Relaxed crystal structures

LiMgCl3 (C2/m), relaxed in r2SCAN0:
{"group": "C2/m", "cell": {"a": 6.232, "b": 11.058, "c": 6.242, "beta": 109.02}, "sites": [["Li", "4g", 0, 0.1617, 0], ["Mg", "4h", 0, 0.337, 0.5], ["Cl", "4i", 0.2643, 0, 0.2603], ["Cl", "8j", 0.2468, 0.317, 0.2553]]}

LiMgF3 (C2/m), relaxed in r2SCAN0:
{"group": "C2/m", "cell": {"a": 4.876, "b": 9.138, "c": 4.814, "beta": 105.75}, "sites": [["Li", "4g", 0, 0.1528, 0], ["Mg", "4h", 0, 0.343, 0.5], ["F", "4i", 0.2695, 0, 0.2685], ["F", "8j", 0.2525, 0.3036, 0.2547]]}

LiBeF3 (C2/c), relaxed in r2SCAN0:
{"group": "C2/c", "cell": {"a": 9.265, "b": 8.561, "c": 4.981, "beta": 109.42}, "sites": [["Li", "4e", 0, 0.896, 0.25], ["Li", "4e", 0, 0.2379, 0.25], ["Be", "8f", 0.2994, 0.0884, 0.2569], ["F", "8f", 0.1238, 0.0906, 0.1485], ["F", "8f", 0.3746, 0.2434, 0.3659], ["F", "8f", 0.3533, 0.0306, 1.0092]]}

CsBeF3 (Pnma), relaxed in r2SCAN0:
{"group": "Pnma", "cell": {"a": 4.796, "b": 6.029, "c": 12.519}, "sites": [["Cs", "4c", 0.2659, 0.25, 0.1042], ["Be", "4c", 0.6819, 0.25, 0.68], ["F", "4c", 0.8607, 0.25, 0.7859], ["F", "8d", 0.7371, 0.0401, 0.6185]]}

LiBeF3 (Pnma), relaxed in r2SCAN0:
{"group": "Pbnm", "cell": {"a": 4.592, "b": 4.78, "c": 6.733}, "sites": [["Li", "4c", 0.5155, 0.5569, 0.25], ["Be", "4b", 0.5, 0, 0.5], ["F", "4c", 0.1091, 0.4669, 0.25], ["F", "8d", 0.1948, 0.2002, 0.5549]]}

LiBeF3 (P21/c), relaxed in r2SCAN0:
{"group": "P2_1/c", "cell": {"a": 9.238, "b": 8.439, "c": 4.926, "beta": 109.41}, "sites": [["Li", "4e", 0.2503, 0.6503, 0.2179], ["Li", "4e", 0.2537, 0.0012, 0.2159], ["Be", "4e", 0.0459, 0.3396, 0.2991], ["Be", "4e", 0.5536, 0.8365, 0.2345], ["F", "4e", 0.8711, 0.3389, 0.1875], ["F", "4e", 0.1198, 0.4999, 0.3174], ["F", "4e", 0.1069, 0.2785, 0.6194], ["F", "4e", 0.378, 0.8412, 0.1266], ["F", "4e", 0.632, 0.9833, 0.3873], ["F", "4e", 0.6041, 0.6974, 0.4624]]}

NaMgF3 (Pnma), relaxed in r2SCAN0:
{"group": "Pbnm", "cell": {"a": 5.282, "b": 5.446, "c": 7.57}, "sites": [["Na", "4c", 0.9858, 0.0523, 0.25], ["Mg", "4b", 0, 0.5, 0], ["F", "4c", 0.095, 0.469, 0.25], ["F", "8d", 0.7012, 0.2959, 0.0498]]}

LiBeF3 (Pbca), relaxed in r2SCAN0:
{"group": "Pbca", "cell": {"a": 17.417, "b": 8.458, "c": 4.947}, "sites": [["Li", "8c", 0.3757, 0.6504, 0.879], ["Li", "8c", 0.3753, 0.5004, 0.3742], ["Be", "8c", 0.2731, 0.3404, 0.0682], ["Be", "8c", 0.4737, 0.3367, 0.7936], ["F", "8c", 0.1857, 0.3398, 0.055], ["F", "8c", 0.3095, 0.5019, 0.058], ["F", "8c", 0.3037, 0.228, 0.8441], ["F", "8c", 0.5616, 0.3417, 0.7921], ["F", "8c", 0.4341, 0.4842, 0.6958], ["F", "8c", 0.4486, 0.2, 0.5943]]}
